Relaxed structures from a DFT study of Y in place of Al at the 180° domain wall on (21-30) in wurtzite AlN

They can include metastable forms and reference structures, such as a clean host or a free molecule. Learned potentials proposed many of the starting structures, and made any amorphous part.

The defect with the wall at one place (Al107N108Y), relaxed in r2SCAN+rVV10:
216
Lattice="9.8285 0 0 0 8.3758 0 -0.0001 2.9919 28.0527" pbc="T T T"
N 2.592 0.242 0.394
N 7.504 0.245 0.399
Al 4.516 0.255 0.4
Al 9.427 0.255 0.41
N 0.135 2.025 0.741
Al 2.059 2.011 0.741
N 5.046 2.025 0.737
Al 6.97 2.013 0.742
N 2.589 5.636 1.43
Al 4.516 5.638 1.439
N 7.502 5.637 1.433
Al 9.43 5.639 1.443
Al 2.041 7.417 1.749
N 0.148 7.422 1.762
N 5.06 7.423 1.757
Al 6.954 7.418 1.751
N 2.602 2.641 2.446
Al 4.498 2.639 2.441
N 7.516 2.642 2.447
Al 9.413 2.639 2.443
N 0.145 4.427 2.791
Al 2.043 4.432 2.783
N 5.059 4.427 2.789
Al 6.956 4.433 2.784
N 2.599 8.024 3.477
Al 4.499 8.025 3.481
N 7.513 8.024 3.478
Al 9.414 8.025 3.483
N 0.142 1.442 3.822
Al 2.044 1.44 3.823
N 5.056 1.442 3.821
Al 6.958 1.44 3.823
N 2.6 5.03 4.51
Al 4.5 5.029 4.513
N 7.513 5.03 4.51
Al 9.415 5.029 4.513
N 0.142 6.822 4.852
Al 2.045 6.824 4.851
N 5.056 6.823 4.852
Al 6.958 6.824 4.852
N 2.599 2.04 5.545
Al 4.502 2.039 5.546
N 7.513 2.041 5.546
Al 9.416 2.039 5.546
N 0.142 3.833 5.887
Al 2.043 3.834 5.884
N 5.057 3.833 5.888
Al 6.957 3.834 5.885
N 2.599 7.422 6.575
Al 4.501 7.423 6.574
N 7.513 7.422 6.575
Al 9.415 7.424 6.572
N 0.141 0.839 6.92
Al 2.042 0.837 6.917
N 5.056 0.839 6.922
Al 6.957 0.838 6.917
N 2.603 4.435 7.607
Al 4.5 4.43 7.614
N 7.516 4.436 7.608
Al 9.414 4.431 7.613
N 0.145 6.222 7.945
Al 2.042 6.224 7.955
N 5.059 6.222 7.95
Al 6.954 6.225 7.954
N 2.605 1.439 8.641
N 7.518 1.44 8.641
Al 9.412 1.445 8.648
Al 4.498 1.445 8.65
N 0.133 3.225 8.961
Al 2.061 3.223 8.957
N 5.045 3.226 8.967
Al 6.972 3.224 8.958
Al 9.427 6.854 9.646
N 2.592 6.838 9.658
N 7.503 6.842 9.655
Al 4.516 6.852 9.655
N 0.136 8.619 10.001
Al 2.059 8.607 9.999
N 5.047 8.62 10.007
Al 6.97 8.609 9.999
Al 0.234 3.845 10.76
N 2.159 3.833 10.761
Al 5.149 3.845 10.769
N 7.071 3.834 10.761
Al 2.695 5.601 11.105
N 4.616 5.615 11.103
Al 7.606 5.604 11.101
N 9.531 5.615 11.082
Al 0.232 9.229 11.804
N 2.161 9.226 11.802
Al 5.147 9.23 11.812
N 7.074 9.228 11.801
Al 2.708 2.632 12.119
N 4.603 2.639 12.13
Al 7.622 2.633 12.116
N 9.515 2.636 12.114
Al 0.256 6.232 12.774
N 2.152 6.232 12.809
Al 5.163 6.23 12.807
N 7.057 6.233 12.802
N 9.518 8.009 13.148
Al 2.708 8.022 13.155
N 4.604 8.018 13.164
Al 7.619 8.02 13.151
Al 0.245 3.237 13.836
N 2.148 3.237 13.849
N 7.067 3.24 13.85
Al 5.165 3.241 13.856
N 9.524 5.042 14.13
Al 2.706 5.03 14.19
N 4.604 5.034 14.191
Al 7.622 5.038 14.178
Al 0.252 8.601 14.871
N 2.151 8.614 14.888
Al 5.161 8.618 14.89
N 7.062 8.614 14.88
Al 2.705 2.037 15.225
N 4.604 2.037 15.229
Al 7.62 2.029 15.22
N 9.523 2.001 15.186
Al 0.248 5.631 15.843
N 2.159 5.628 15.925
Al 5.161 5.647 15.908
N 7.047 5.655 15.891
Al 2.699 7.428 16.279
N 4.599 7.432 16.278
Al 7.62 7.432 16.269
N 9.53 7.425 16.282
Al 0.251 2.624 16.887
N 7.045 2.611 16.949
N 2.162 2.646 16.959
Al 5.16 2.622 16.959
N 9.434 4.359 17.03
Al 7.569 4.412 17.226
Al 2.769 4.434 17.299
N 4.67 4.435 17.3
N 2.156 8.027 18.016
Al 5.163 8.041 17.997
N 7.053 8.048 17.985
Al 0.246 8.103 18.009
N 9.533 9.898 18.347
Al 2.698 9.831 18.36
N 4.596 9.827 18.359
Al 7.624 9.834 18.351
Y 0.12 5.024 19.043
N 7.167 5.028 19.049
N 2.347 5.029 19.05
Al 5.191 5.031 19.052
Al 2.766 6.843 19.403
N 4.67 6.846 19.404
Al 7.572 6.912 19.418
N 9.442 7.107 19.456
Al 0.242 10.365 20.149
N 2.156 10.415 20.101
Al 5.164 10.391 20.095
N 7.054 10.373 20.094
Al 2.767 3.825 20.454
N 4.671 3.825 20.455
Al 7.572 3.779 20.511
N 9.437 3.661 20.665
N 2.162 7.418 21.132
Al 5.161 7.428 21.158
N 7.047 7.426 21.171
Al 0.252 7.462 21.177
Al 2.706 9.219 21.493
N 4.602 9.22 21.493
Al 7.626 9.212 21.505
N 9.525 9.21 21.553
N 2.161 4.42 22.177
Al 5.162 4.432 22.2
N 7.048 4.432 22.216
Al 0.249 4.389 22.252
Al 2.701 6.221 22.523
N 4.6 6.224 22.527
Al 7.622 6.221 22.531
N 9.53 6.209 22.525
N 2.153 9.814 23.224
Al 5.161 9.817 23.222
N 7.063 9.819 23.226
Al 0.248 9.821 23.255
Al 2.709 3.231 23.57
N 4.605 3.232 23.572
Al 7.623 3.233 23.585
N 9.523 3.226 23.636
Al 0.247 6.82 24.259
N 2.149 6.819 24.251
Al 5.164 6.823 24.252
N 7.068 6.821 24.257
Al 2.708 8.611 24.597
N 4.609 8.615 24.6
Al 7.621 8.614 24.601
N 9.522 8.609 24.616
Al 0.255 3.831 25.332
N 2.152 3.836 25.296
Al 5.162 3.831 25.301
N 7.058 3.836 25.304
Al 2.71 5.626 25.638
N 4.606 5.625 25.632
Al 7.622 5.625 25.643
N 9.52 5.624 25.643
Al 0.252 9.219 26.342
N 2.147 9.214 26.323
Al 5.167 9.221 26.331
N 7.06 9.216 26.326
Al 2.694 10.998 26.645
N 4.619 11.001 26.652
Al 7.605 11 26.651
N 9.535 10.998 26.672
N 2.16 6.239 27.343
N 7.072 6.24 27.346
Al 0.235 6.254 27.346
Al 5.149 6.252 27.34
Al 2.693 8.008 27.682
N 4.616 8.02 27.687
Al 7.606 8.009 27.685
N 9.53 8.019 27.695

The defect with the wall at one place (Al107N108Y), relaxed in r2SCAN+rVV10:
216
Lattice="9.8285 0 0 0 8.3758 0 -0.0001 2.9919 28.0527" pbc="T T T"
N 2.597 0.245 0.363
N 7.509 0.243 0.363
Al 4.519 0.255 0.371
Al 9.434 0.255 0.362
N 0.137 2.025 0.684
Al 2.062 2.014 0.703
N 5.052 2.025 0.706
Al 6.973 2.011 0.707
N 2.594 5.638 1.403
Al 4.521 5.64 1.414
N 7.507 5.636 1.404
Al 9.436 5.639 1.406
N 0.153 7.422 1.716
Al 2.046 7.419 1.718
N 5.065 7.425 1.732
Al 6.959 7.418 1.721
N 2.611 2.643 2.405
Al 4.505 2.64 2.409
N 7.516 2.642 2.412
Al 9.412 2.642 2.377
N 0.15 4.42 2.75
Al 2.049 4.43 2.753
N 5.064 4.429 2.766
Al 6.96 4.432 2.758
Al 9.423 8.023 3.439
N 2.6 8.026 3.452
Al 4.503 8.027 3.458
N 7.52 8.023 3.451
N 0.144 1.452 3.733
Al 2.046 1.448 3.78
N 5.064 1.444 3.793
Al 6.962 1.44 3.793
N 2.605 5.025 4.482
Al 4.506 5.028 4.492
N 7.516 5.024 4.49
Al 9.416 5.011 4.474
N 0.145 6.787 4.788
Al 2.048 6.815 4.822
N 5.063 6.823 4.831
Al 6.963 6.823 4.828
Al 9.419 2.041 5.446
N 7.508 2.038 5.528
N 2.621 2.065 5.494
Al 4.507 2.057 5.51
N 0.138 3.835 5.884
Al 2.048 3.842 5.872
N 5.069 3.842 5.88
Al 6.969 3.839 5.881
Al 9.417 7.41 6.489
N 0.233 0.769 6.633
N 2.622 7.397 6.551
Al 4.508 7.408 6.561
N 7.506 7.432 6.561
Al 2.099 0.823 6.828
N 4.997 0.845 6.902
Al 6.899 0.844 6.901
N 7.512 4.437 7.618
N 2.614 4.458 7.587
Al 4.504 4.451 7.599
Al 9.422 4.513 7.611
N 0.135 6.308 7.949
Al 2.044 6.244 7.952
N 5.071 6.237 7.961
Al 6.97 6.24 7.962
Y 9.547 1.434 8.645
N 2.5 1.438 8.651
Al 4.477 1.441 8.653
N 7.321 1.439 8.652
Al 2.095 3.322 9.02
N 4.997 3.256 9.005
Al 6.901 3.253 9.004
N 0.226 3.517 9.057
N 2.614 6.783 9.696
Al 4.503 6.801 9.697
N 7.512 6.826 9.703
Al 9.425 6.775 9.751
Al 2.096 8.565 10.113
N 4.996 8.611 10.056
Al 6.901 8.611 10.056
N 0.231 8.447 10.267
N 7.505 3.829 10.733
N 2.62 3.836 10.773
Al 4.507 3.838 10.759
Al 9.416 3.872 10.778
Al 2.042 5.622 11.107
N 5.066 5.63 11.094
Al 6.962 5.629 11.094
N 0.142 5.62 11.154
N 2.62 9.218 11.817
Al 4.506 9.218 11.802
N 7.507 9.206 11.778
Al 9.419 9.175 11.854
N 0.138 2.62 12.126
Al 2.046 2.631 12.133
N 5.068 2.635 12.129
Al 6.967 2.631 12.125
N 2.604 6.23 12.828
Al 4.507 6.227 12.824
N 7.515 6.225 12.826
Al 9.42 6.231 12.857
N 0.145 8.012 13.237
Al 2.045 8.019 13.186
N 5.063 8.018 13.173
Al 6.959 8.017 13.171
N 2.6 3.231 13.859
Al 4.504 3.233 13.854
N 7.519 3.229 13.853
Al 9.421 3.23 13.86
N 0.146 5.019 14.218
Al 2.047 5.024 14.202
N 5.058 5.025 14.201
Al 6.959 5.022 14.198
N 2.61 8.622 14.905
Al 4.505 8.617 14.902
N 7.516 8.622 14.897
Al 9.413 8.617 14.934
N 0.148 2.035 15.245
Al 2.046 2.035 15.245
N 5.062 2.035 15.234
Al 6.958 2.036 15.24
N 2.608 5.626 15.928
Al 4.501 5.631 15.933
N 7.521 5.624 15.924
Al 9.416 5.629 15.943
Al 6.974 7.408 16.246
N 0.133 7.409 16.273
Al 2.063 7.41 16.252
N 5.049 7.411 16.253
N 7.508 2.649 16.945
N 2.596 2.651 16.947
Al 4.519 2.663 16.941
Al 9.433 2.664 16.948
N 0.138 4.43 17.297
Al 2.062 4.419 17.286
N 5.052 4.43 17.289
Al 6.975 4.418 17.284
N 7.076 8.021 18.048
Al 0.241 8.033 18.065
N 2.164 8.023 18.054
Al 5.152 8.033 18.054
Al 2.698 9.791 18.396
N 4.622 9.803 18.391
Al 7.609 9.789 18.395
N 9.533 9.803 18.395
Al 0.239 5.042 19.097
N 2.166 5.039 19.087
Al 5.152 5.041 19.093
N 7.079 5.038 19.085
Al 2.715 6.82 19.405
N 4.608 6.825 19.412
Al 7.627 6.819 19.404
N 9.52 6.825 19.417
Al 0.255 10.418 20.097
N 2.152 10.42 20.101
Al 5.17 10.417 20.095
N 7.066 10.419 20.1
Al 2.712 3.835 20.438
N 4.609 3.83 20.444
Al 7.625 3.834 20.437
N 9.523 3.83 20.445
Al 0.255 7.428 21.138
N 2.155 7.427 21.133
Al 5.169 7.428 21.136
N 7.069 7.426 21.131
Al 2.71 9.218 21.478
N 4.612 9.22 21.476
Al 7.624 9.218 21.477
N 9.526 9.22 21.477
Al 0.254 4.431 22.168
N 2.155 4.432 22.165
Al 5.168 4.431 22.168
N 7.069 4.432 22.164
Al 2.71 6.226 22.506
N 4.612 6.225 22.507
Al 7.623 6.226 22.506
N 9.526 6.224 22.507
Al 0.252 9.818 23.201
N 2.155 9.819 23.201
Al 5.166 9.817 23.201
N 7.069 9.818 23.2
Al 2.711 3.236 23.539
N 4.612 3.235 23.542
Al 7.625 3.236 23.539
N 9.526 3.235 23.541
Al 0.253 6.826 24.227
N 2.155 6.824 24.229
Al 5.168 6.826 24.229
N 7.069 6.824 24.23
Al 2.712 8.616 24.572
N 4.612 8.617 24.576
Al 7.626 8.615 24.571
N 9.527 8.617 24.575
Al 0.254 3.833 25.267
N 2.152 3.838 25.263
Al 5.168 3.833 25.269
N 7.065 3.838 25.262
Al 2.714 5.627 25.608
N 4.609 5.624 25.605
Al 7.626 5.626 25.61
N 9.523 5.625 25.6
Al 0.256 9.223 26.303
N 2.15 9.218 26.296
Al 5.17 9.223 26.305
N 7.063 9.217 26.296
Al 2.696 11.002 26.613
N 4.623 11.004 26.622
Al 7.607 11.001 26.612
N 9.535 11.003 26.616
N 2.166 6.244 27.309
N 7.076 6.24 27.313
Al 0.241 6.256 27.3
Al 5.152 6.254 27.31
Al 2.698 8.011 27.654
N 4.621 8.022 27.662
Al 7.609 8.009 27.653
N 9.532 8.021 27.656

The defect with the wall at one place (Al107N108Y), relaxed in r2SCAN+rVV10:
216
Lattice="9.8285 0 0 0 8.3758 0 -0.0001 2.9919 28.0527" pbc="T T T"
N 2.594 0.244 0.377
N 7.508 0.244 0.377
Al 4.517 0.255 0.383
Al 9.431 0.256 0.383
N 0.136 2.024 0.721
Al 2.06 2.011 0.724
N 5.05 2.024 0.721
Al 6.974 2.012 0.725
N 2.592 5.637 1.413
Al 4.519 5.639 1.422
N 7.505 5.637 1.414
Al 9.433 5.639 1.42
N 0.15 7.423 1.738
Al 2.043 7.417 1.731
N 5.064 7.423 1.74
Al 6.957 7.417 1.732
N 2.605 2.64 2.429
Al 4.502 2.638 2.424
N 7.519 2.64 2.43
Al 9.416 2.639 2.423
N 0.149 4.427 2.767
Al 2.046 4.432 2.764
N 5.063 4.427 2.771
Al 6.959 4.433 2.765
N 2.602 8.023 3.459
Al 4.503 8.024 3.465
N 7.516 8.023 3.46
Al 9.417 8.025 3.462
N 0.146 1.44 3.801
Al 2.047 1.439 3.804
N 5.06 1.44 3.805
Al 6.961 1.439 3.806
N 2.604 5.03 4.489
Al 4.504 5.029 4.494
N 7.517 5.031 4.49
Al 9.418 5.03 4.487
N 0.146 6.822 4.833
Al 2.049 6.823 4.834
N 5.06 6.822 4.838
Al 6.963 6.824 4.836
N 2.604 2.038 5.528
Al 4.507 2.037 5.53
N 7.517 2.039 5.53
Al 9.421 2.037 5.524
N 0.147 3.832 5.851
Al 2.048 3.833 5.862
N 5.061 3.832 5.867
Al 6.961 3.833 5.863
N 2.603 7.42 6.561
Al 4.506 7.422 6.562
N 7.517 7.421 6.563
Al 9.419 7.422 6.557
N 0.143 0.838 6.9
Al 2.043 0.836 6.899
N 5.064 0.838 6.907
Al 6.965 0.838 6.906
N 2.614 4.438 7.582
Al 4.505 4.432 7.592
N 7.519 4.434 7.586
Al 9.418 4.429 7.57
N 0.148 6.212 7.927
Al 2.045 6.22 7.938
N 5.064 6.221 7.942
Al 6.96 6.223 7.943
N 2.613 1.435 8.621
Al 4.502 1.442 8.633
N 7.521 1.442 8.639
Al 9.42 1.445 8.633
N 0.16 3.232 8.895
Al 2.081 3.223 8.931
N 5.037 3.227 8.95
Al 6.965 3.231 8.939
N 2.592 6.825 9.648
Al 4.51 6.842 9.648
N 7.511 6.836 9.648
Al 9.435 6.835 9.633
N 0.163 8.585 9.953
Al 2.079 8.6 9.977
N 5.037 8.613 9.994
Al 6.963 8.6 9.99
Al 0.23 3.851 10.678
Al 5.141 3.864 10.749
N 7.044 3.868 10.732
N 2.165 3.83 10.752
Al 2.681 5.606 11.115
N 4.602 5.624 11.116
Al 7.605 5.616 11.112
N 9.537 5.619 11.118
Al 0.231 9.214 11.729
N 9.421 2.563 11.836
N 2.171 9.232 11.79
Al 5.136 9.212 11.807
N 7.043 9.202 11.797
Al 7.568 2.614 12.035
Al 2.765 2.633 12.107
N 4.658 2.641 12.121
N 2.148 6.235 12.834
Al 5.162 6.248 12.813
Al 0.245 6.31 12.825
N 7.048 6.259 12.807
Al 2.694 8.037 13.173
N 4.588 8.028 13.182
Al 7.62 8.043 13.169
N 9.525 8.101 13.167
Y 0.115 3.232 13.854
N 2.34 3.236 13.865
Al 5.188 3.24 13.872
N 7.165 3.237 13.867
Al 2.762 5.048 14.221
N 4.667 5.053 14.223
Al 7.569 5.118 14.239
N 9.439 5.314 14.274
N 2.152 8.621 14.918
Al 5.162 8.597 14.917
N 7.051 8.58 14.915
Al 0.24 8.572 14.969
Al 2.761 2.032 15.269
N 4.667 2.031 15.272
Al 7.569 1.987 15.328
N 9.436 1.871 15.479
N 2.16 5.625 15.95
Al 5.158 5.635 15.977
N 7.044 5.634 15.99
Al 0.249 5.669 15.995
Al 2.702 7.426 16.31
N 4.599 7.426 16.312
Al 7.623 7.419 16.325
N 9.523 7.418 16.37
N 2.159 2.627 16.994
Al 5.159 2.638 17.018
N 7.046 2.639 17.034
Al 0.247 2.598 17.069
Al 2.699 4.428 17.341
N 4.598 4.431 17.346
Al 7.619 4.428 17.35
N 9.528 4.417 17.343
N 2.15 8.021 18.041
Al 5.16 8.023 18.039
N 7.061 8.026 18.044
Al 0.247 8.028 18.071
Al 2.706 9.812 18.39
N 4.603 9.814 18.39
Al 7.62 9.815 18.405
N 9.521 9.808 18.452
Al 0.245 5.026 19.078
N 2.147 5.028 19.069
Al 5.162 5.029 19.072
N 7.066 5.029 19.075
Al 2.705 6.822 19.418
N 4.607 6.823 19.417
Al 7.618 6.824 19.422
N 9.52 6.817 19.433
Al 0.252 10.414 20.145
N 2.154 10.416 20.116
Al 5.159 10.414 20.115
N 7.059 10.415 20.123
Al 2.706 3.834 20.452
N 4.607 3.834 20.451
Al 7.618 3.833 20.457
N 9.521 3.834 20.461
N 2.151 7.422 21.144
Al 5.162 7.422 21.143
N 7.064 7.423 21.146
Al 0.247 7.421 21.153
Al 2.707 9.215 21.492
N 4.607 9.214 21.491
Al 7.619 9.216 21.496
N 9.521 9.212 21.509
Al 0.248 4.433 22.183
N 2.151 4.433 22.177
Al 5.162 4.431 22.177
N 7.064 4.433 22.18
Al 2.706 6.225 22.522
N 4.608 6.224 22.52
Al 7.619 6.225 22.523
N 9.521 6.224 22.528
Al 0.249 9.814 23.225
N 2.152 9.816 23.216
Al 5.162 9.815 23.215
N 7.064 9.817 23.218
Al 2.707 3.235 23.552
N 4.608 3.235 23.554
Al 7.621 3.235 23.554
N 9.522 3.234 23.558
Al 0.249 6.824 24.247
N 2.151 6.823 24.245
Al 5.163 6.824 24.243
N 7.065 6.823 24.247
Al 2.709 8.614 24.587
N 4.609 8.616 24.591
Al 7.622 8.614 24.588
N 9.523 8.615 24.597
Al 0.251 3.832 25.284
N 2.148 3.837 25.276
Al 5.165 3.831 25.282
N 7.062 3.837 25.277
Al 2.71 5.625 25.625
N 4.606 5.623 25.62
Al 7.623 5.625 25.626
N 9.52 5.622 25.622
Al 0.254 9.222 26.321
N 2.147 9.217 26.311
Al 5.167 9.222 26.318
N 7.061 9.217 26.311
Al 2.692 11.001 26.626
N 4.62 11.003 26.634
Al 7.606 11.001 26.627
N 9.534 11.003 26.636
N 2.161 6.239 27.328
N 7.075 6.239 27.329
Al 0.237 6.252 27.326
Al 5.151 6.252 27.325
Al 2.694 8.008 27.666
N 4.618 8.019 27.672
Al 7.607 8.008 27.667
N 9.531 8.019 27.673

The defect with the wall at one place (Al107N108Y), relaxed in r2SCAN+rVV10:
216
Lattice="9.8285 0 0 0 8.3758 0 -0.0001 2.9919 28.0527" pbc="T T T"
N 2.592 0.244 0.377
N 7.506 0.245 0.377
Al 4.516 0.256 0.383
Al 9.43 0.256 0.383
N 0.135 2.025 0.72
Al 2.058 2.012 0.724
N 5.048 2.025 0.721
Al 6.972 2.012 0.724
N 2.589 5.637 1.414
Al 4.517 5.64 1.422
N 7.503 5.638 1.413
Al 9.431 5.64 1.421
N 0.148 7.424 1.739
Al 2.041 7.418 1.731
N 5.062 7.424 1.74
Al 6.955 7.418 1.731
N 2.602 2.642 2.429
Al 4.499 2.64 2.423
N 7.516 2.642 2.428
Al 9.413 2.64 2.422
N 0.146 4.428 2.768
Al 2.043 4.433 2.765
N 5.06 4.428 2.771
Al 6.957 4.434 2.764
N 2.599 8.024 3.46
Al 4.5 8.025 3.464
N 7.513 8.024 3.459
Al 9.414 8.025 3.463
N 0.142 1.441 3.8
Al 2.044 1.44 3.804
N 5.057 1.442 3.803
Al 6.958 1.44 3.804
N 2.6 5.031 4.493
Al 4.5 5.031 4.494
N 7.513 5.033 4.489
Al 9.415 5.032 4.487
N 0.142 6.824 4.835
Al 2.045 6.825 4.837
N 5.056 6.824 4.838
Al 6.959 6.826 4.835
N 2.6 2.039 5.527
Al 4.502 2.038 5.527
N 7.513 2.041 5.526
Al 9.416 2.038 5.522
N 0.144 3.831 5.852
Al 2.045 3.832 5.867
N 5.055 3.832 5.866
Al 6.956 3.834 5.861
N 2.599 7.423 6.565
Al 4.502 7.424 6.564
N 7.513 7.426 6.561
Al 9.417 7.423 6.561
N 0.14 0.842 6.899
Al 2.04 0.842 6.901
N 5.059 0.842 6.905
Al 6.96 0.843 6.903
N 2.6 4.43 7.592
Al 4.497 4.435 7.586
N 7.512 4.434 7.579
Al 9.415 4.432 7.564
N 0.14 6.216 7.931
Al 2.041 6.218 7.936
N 5.056 6.224 7.942
Al 6.957 6.224 7.932
N 2.603 1.444 8.624
Al 4.497 1.441 8.629
N 7.518 1.447 8.633
Al 9.42 1.437 8.633
N 0.149 3.241 8.927
Al 2.047 3.235 8.981
N 5.052 3.233 8.959
Al 6.941 3.241 8.951
N 2.602 6.806 9.667
Al 4.491 6.827 9.67
N 7.52 6.83 9.657
Al 9.417 6.816 9.662
N 0.162 8.577 9.951
Al 2.083 8.597 9.972
N 5.031 8.611 9.987
Al 6.962 8.606 9.978
N 7.448 3.885 10.649
Al 9.377 3.871 10.597
N 2.619 3.836 10.693
Al 4.548 3.871 10.674
N 0.129 5.621 11.05
Al 2.062 5.601 11.042
N 5.036 5.648 11.043
Al 6.955 5.647 11.026
Al 0.241 9.208 11.728
N 2.179 9.221 11.788
Al 5.144 9.211 11.8
N 7.045 9.191 11.789
N 9.438 2.538 11.868
Al 2.775 2.602 12.139
N 4.7 2.634 12.13
Al 7.546 2.598 12.059
Al 5.147 6.259 12.847
N 7.06 6.265 12.827
N 2.167 6.232 12.85
Al 0.233 6.316 12.852
Al 2.701 8.025 13.172
N 4.59 8.034 13.184
Al 7.628 8.036 13.165
N 9.53 8.1 13.169
Y 0.125 3.233 13.85
N 2.347 3.23 13.867
Al 5.199 3.239 13.87
N 7.166 3.239 13.869
Al 2.767 5.045 14.216
N 4.666 5.048 14.225
Al 7.575 5.119 14.233
N 9.44 5.309 14.278
N 2.156 8.619 14.918
Al 5.167 8.601 14.919
N 7.056 8.582 14.913
Al 0.245 8.574 14.971
Al 2.766 2.027 15.274
N 4.671 2.033 15.273
Al 7.576 1.987 15.33
N 9.441 1.871 15.479
N 2.163 5.621 15.949
Al 5.162 5.633 15.979
N 7.048 5.631 15.989
Al 0.254 5.666 15.998
Al 2.706 7.423 16.309
N 4.603 7.425 16.31
Al 7.626 7.418 16.322
N 9.526 7.416 16.369
N 2.162 2.625 16.996
Al 5.163 2.638 17.019
N 7.049 2.639 17.034
Al 0.25 2.597 17.069
Al 2.702 4.426 17.342
N 4.601 4.43 17.347
Al 7.622 4.428 17.35
N 9.531 4.416 17.344
N 2.154 8.019 18.04
Al 5.163 8.022 18.039
N 7.064 8.025 18.043
Al 0.25 8.027 18.071
Al 2.709 9.811 18.391
N 4.606 9.813 18.39
Al 7.623 9.814 18.405
N 9.524 9.806 18.452
Al 0.248 5.025 19.079
N 2.15 5.027 19.07
Al 5.164 5.028 19.072
N 7.068 5.029 19.076
Al 2.707 6.821 19.418
N 4.609 6.822 19.417
Al 7.62 6.823 19.422
N 9.522 6.816 19.433
Al 0.254 10.414 20.145
N 2.156 10.415 20.116
Al 5.162 10.413 20.115
N 7.061 10.415 20.123
Al 2.708 3.833 20.452
N 4.609 3.833 20.452
Al 7.62 3.832 20.457
N 9.523 3.833 20.462
N 2.152 7.422 21.143
Al 5.164 7.422 21.143
N 7.065 7.423 21.146
Al 0.249 7.42 21.152
Al 2.709 9.215 21.492
N 4.609 9.214 21.491
Al 7.62 9.216 21.496
N 9.523 9.211 21.509
Al 0.249 4.433 22.183
N 2.152 4.432 22.177
Al 5.163 4.431 22.177
N 7.065 4.433 22.179
Al 2.707 6.225 22.522
N 4.609 6.224 22.52
Al 7.62 6.225 22.523
N 9.522 6.223 22.527
Al 0.249 9.814 23.225
N 2.152 9.816 23.216
Al 5.162 9.815 23.215
N 7.064 9.817 23.218
Al 2.708 3.235 23.552
N 4.608 3.234 23.554
Al 7.622 3.235 23.554
N 9.523 3.234 23.558
Al 0.25 6.824 24.247
N 2.152 6.823 24.245
Al 5.164 6.824 24.243
N 7.065 6.823 24.246
Al 2.709 8.614 24.587
N 4.609 8.616 24.591
Al 7.622 8.615 24.588
N 9.523 8.615 24.597
Al 0.251 3.832 25.284
N 2.148 3.837 25.276
Al 5.165 3.832 25.282
N 7.062 3.837 25.277
Al 2.709 5.625 25.625
N 4.605 5.623 25.62
Al 7.623 5.625 25.626
N 9.52 5.623 25.622
Al 0.253 9.223 26.321
N 2.147 9.217 26.311
Al 5.167 9.223 26.318
N 7.06 9.217 26.311
Al 2.692 11.001 26.627
N 4.619 11.004 26.634
Al 7.605 11.001 26.627
N 9.533 11.004 26.636
N 2.16 6.24 27.328
N 7.073 6.24 27.328
Al 0.236 6.253 27.326
Al 5.15 6.253 27.324
Al 2.693 8.009 27.667
N 4.616 8.02 27.672
Al 7.606 8.009 27.666
N 9.53 8.02 27.673
